Relaxed crystal structures

TlIO4 (I41/a), relaxed in r2SCAN:
{"group": "I4_1/a", "origin": 2, "cell": {"a": 5.906, "c": 12.682}, "sites": [["Tl", "4a", 0, 0.25, 0.125], ["I", "4b", 0, 0.25, 0.625], ["O", "16f", 0.1291, 0.0372, 0.7043]]}

CsTlCl4 (I41/a), relaxed in r2SCAN:
{"group": "I4_1/a", "origin": 2, "cell": {"a": 7.414, "c": 16.121}, "sites": [["Cs", "4a", 0, 0.25, 0.125], ["Tl", "4b", 0, 0.25, 0.625], ["Cl", "16f", 0.1559, 0.023, 0.7098]]}

RbMnO4 (I41/a), relaxed in r2SCAN:
{"group": "I4_1/a", "origin": 2, "cell": {"a": 5.443, "c": 13.97}, "sites": [["Rb", "4a", 0, 0.25, 0.125], ["Mn", "4b", 0, 0.25, 0.625], ["O", "16f", 0.0274, 0.0115, 0.6905]]}

CsMnO4 (I41/amd), no spin, relaxed in r2SCAN:
{"group": "I4_1/amd", "origin": 2, "cell": {"a": 5.572, "c": 14.792}, "sites": [["Cs", "4a", 0, 0.75, 0.125], ["Mn", "4b", 0, 0.25, 0.375], ["O", "16h", 0, 0.0152, 0.3132]]}

RbTlCl4 (I41/a), relaxed in r2SCAN:
{"group": "I4_1/a", "origin": 2, "cell": {"a": 7.155, "c": 15.607}, "sites": [["Rb", "4a", 0, 0.25, 0.125], ["Tl", "4b", 0, 0.25, 0.625], ["Cl", "16f", 0.1622, 0.0125, 0.7114]]}
